Relaxed structures from a DFT study of these cases:
- the reaction Si* + F* + iPrOH(g) → Si(OiPr)* + HF(g) at a top Si atom (originally bonded to 3 O and 1 F) on α-cristobalite SiO2(101) with 4.9 F per nm²
- a top Si atom (originally bonded to 3 O and 1 F) carrying 1 OiPr (the surface has 1 F fewer) on α-cristobalite SiO2(101) with 4.9 F per nm²

They can include metastable forms and reference structures, such as a clean host or a free molecule. Learned potentials proposed many of the starting structures, and made any amorphous part.

A slab (C3F7H15O57Si32), relaxed in r2SCAN+rVV10 with the first 40 atoms held:
114
Lattice="12.8567 0 0 -2.0524 12.6918 0 0 0 27.5" pbc="T T F"
H 7.08 2.814 6
H 3.353 5.987 6
H -0.375 9.16 6
H 8.755 12.333 6
H 1.73 0.184 6.474
H 10.859 3.357 6.474
H 7.132 6.53 6.474
H 3.405 9.703 6.474
O 5.86 1.102 7.332
O 2.133 4.275 7.332
O 11.262 7.448 7.332
O 7.535 10.621 7.332
Si 6.589 2.542 7.355
Si 2.862 5.715 7.355
Si -0.866 8.888 7.355
Si 8.264 12.061 7.355
Si 2.254 0.295 7.843
O 9.267 0.518 7.773
Si 11.383 3.467 7.843
O 5.539 3.691 7.773
Si 7.656 6.64 7.843
O 1.812 6.864 7.773
Si 3.929 9.813 7.843
O 10.941 10.037 7.773
O 0 2.816 7.898
O 9.129 5.989 7.898
O 5.402 9.162 7.898
O 1.675 12.335 7.898
Si 5.232 0.017 8.345
O 2.383 1.84 8.29
Si 1.505 3.19 8.345
O 11.512 5.013 8.29
Si 10.634 6.363 8.345
O 7.785 8.186 8.29
Si 6.907 9.536 8.345
O 4.058 11.358 8.29
O 7.806 2.577 8.414
O 4.078 5.75 8.414
O 0.351 8.923 8.414
O 9.481 12.096 8.414
Si 9.105 1.719 8.845
Si 5.376 4.891 8.846
Si 1.649 8.063 8.844
Si 10.778 11.238 8.844
O 10.407 2.675 8.866
O 6.68 5.847 8.864
O 2.952 9.021 8.866
O -0.773 12.192 8.866
O 5.251 0.646 9.833
O 1.534 3.823 9.829
O 10.669 6.995 9.832
O 6.94 10.17 9.832
O 8.914 1.125 10.333
O 5.179 4.295 10.329
O 1.454 7.462 10.327
O 10.574 10.648 10.33
Si 4.724 0.408 11.339
Si 1.02 3.565 11.337
O 9.392 5.287 11.333
Si 10.13 6.723 11.327
O 5.66 8.464 11.33
Si 6.401 9.898 11.327
O 0.295 2.12 11.366
O 1.94 11.658 11.391
O -0.044 4.711 11.738
O 9.083 7.878 11.74
Si 9.547 1.281 11.814
O 3.696 1.563 11.769
Si 5.802 4.448 11.814
Si 2.08 7.618 11.81
O -0.179 10.131 11.847
Si -1.65 10.795 11.81
O 5.359 11.053 11.751
O 11.023 0.631 11.865
O 7.276 3.787 11.863
O 3.55 6.959 11.873
O 9.68 2.834 12.234
O 5.962 6.007 12.214
O 2.23 9.177 12.209
O -1.495 12.344 12.239
Si 12.526 0.991 12.322
Si 8.776 4.162 12.304
Si 5.057 7.331 12.302
Si 1.319 10.496 12.308
O 5.978 0.457 12.359
O 2.247 3.65 12.37
O 11.35 6.772 12.381
O 7.625 9.943 12.379
O 8.58 0.5 12.84
O 4.838 3.692 12.847
Si -0.205 5.919 12.796
O 1.098 6.862 12.837
Si 8.925 9.088 12.795
O 10.234 10.022 12.835
Si 5.207 12.278 12.79
Si 3.509 2.763 12.859
F 12.526 1.513 13.805
F 8.79 4.71 13.778
F 5.082 7.88 13.776
F 1.303 10.977 13.808
F -0.418 5.341 14.237
F 8.71 8.511 14.236
F 4.959 11.72 14.236
O 3.189 2.22 14.326
H 4.216 0.425 14.376
H 5.83 2.243 14.896
C 3.93 1.221 15.071
H 2.089 0.261 15.629
C 5.178 1.835 15.67
C 2.988 0.652 16.106
H 5.736 1.074 16.219
H 4.914 2.64 16.358
H 1.422 12.533 16.648
H 2.696 1.427 16.817

A slab (C3F7H15O57Si32), relaxed in r2SCAN+rVV10 with the first 40 atoms held:
114
Lattice="12.8567 0 0 -2.0524 12.6918 0 0 0 27.5" pbc="T T F"
H 7.08 2.814 6
H 3.353 5.987 6
H -0.375 9.16 6
H 8.755 12.333 6
H 1.73 0.184 6.474
H 10.859 3.357 6.474
H 7.132 6.53 6.474
H 3.405 9.703 6.474
O 5.86 1.102 7.332
O 2.133 4.275 7.332
O 11.262 7.448 7.332
O 7.535 10.621 7.332
Si 6.589 2.542 7.355
Si 2.862 5.715 7.355
Si -0.866 8.888 7.355
Si 8.264 12.061 7.355
Si 2.254 0.295 7.843
O 9.267 0.518 7.773
Si 11.383 3.467 7.843
O 5.539 3.691 7.773
Si 7.656 6.64 7.843
O 1.812 6.864 7.773
Si 3.929 9.813 7.843
O 10.941 10.037 7.773
O 0 2.816 7.898
O 9.129 5.989 7.898
O 5.402 9.162 7.898
O 1.675 12.335 7.898
Si 5.232 0.017 8.345
O 2.383 1.84 8.29
Si 1.505 3.19 8.345
O 11.512 5.013 8.29
Si 10.634 6.363 8.345
O 7.785 8.186 8.29
Si 6.907 9.536 8.345
O 4.058 11.358 8.29
O 7.806 2.577 8.414
O 4.078 5.75 8.414
O 0.351 8.923 8.414
O 9.481 12.096 8.414
Si 9.101 1.719 8.843
Si 5.377 4.892 8.842
Si 1.649 8.064 8.845
Si 10.778 11.238 8.844
O 10.408 2.671 8.866
O 6.68 5.849 8.864
O 2.953 9.02 8.866
O -0.774 12.192 8.867
O 5.25 0.648 9.834
O 1.554 3.8 9.843
O 10.67 6.99 9.835
O 6.943 10.168 9.832
O 8.877 1.121 10.323
O 5.183 4.291 10.32
O 1.451 7.468 10.33
O 10.572 10.642 10.329
Si 4.711 0.375 11.333
O 0.251 2.083 11.31
Si 1.016 3.51 11.338
O 9.4 5.252 11.308
Si 10.13 6.692 11.325
O 5.658 8.44 11.301
Si 6.397 9.875 11.321
O 1.933 11.618 11.322
O -0.035 4.669 11.744
O 5.348 11.021 11.749
O 10.979 0.583 11.818
Si 9.511 1.255 11.803
O 3.668 1.511 11.783
Si 5.798 4.438 11.807
Si 2.072 7.61 11.816
O 9.078 7.837 11.753
Si -1.665 10.779 11.814
O 7.273 3.777 11.864
O 3.544 6.954 11.874
O -0.19 10.127 11.863
O 9.669 2.803 12.235
O 5.956 5.996 12.215
O 2.209 9.164 12.24
Si 12.472 0.967 12.274
Si 8.778 4.141 12.295
Si 5.055 7.322 12.291
Si 1.315 10.498 12.294
O -1.531 12.33 12.252
O 5.945 0.4 12.374
O 2.199 3.523 12.428
O 11.349 6.728 12.381
O 7.615 9.905 12.378
O 8.551 0.476 12.832
O 4.818 3.684 12.815
Si -0.201 5.881 12.794
O 1.096 6.831 12.832
Si 8.915 9.054 12.799
O 10.222 9.992 12.83
Si 5.186 12.238 12.797
Si 3.533 2.709 12.885
F 12.438 1.529 13.746
F 8.813 4.711 13.76
F 5.091 7.891 13.757
F 1.323 11.056 13.767
F -0.406 5.303 14.238
F 8.706 8.487 14.244
F 4.969 11.665 14.24
O 3.5 2.207 14.395
H 1.954 0.828 14.474
H 1.104 3.106 15.126
C 2.522 1.469 15.16
H 1.927 12.64 15.623
C 1.598 2.454 15.845
C 3.284 0.606 16.142
H 0.826 1.921 16.402
H 2.17 3.069 16.542
H 0.538 12.684 16.719
H 3.846 1.239 16.83
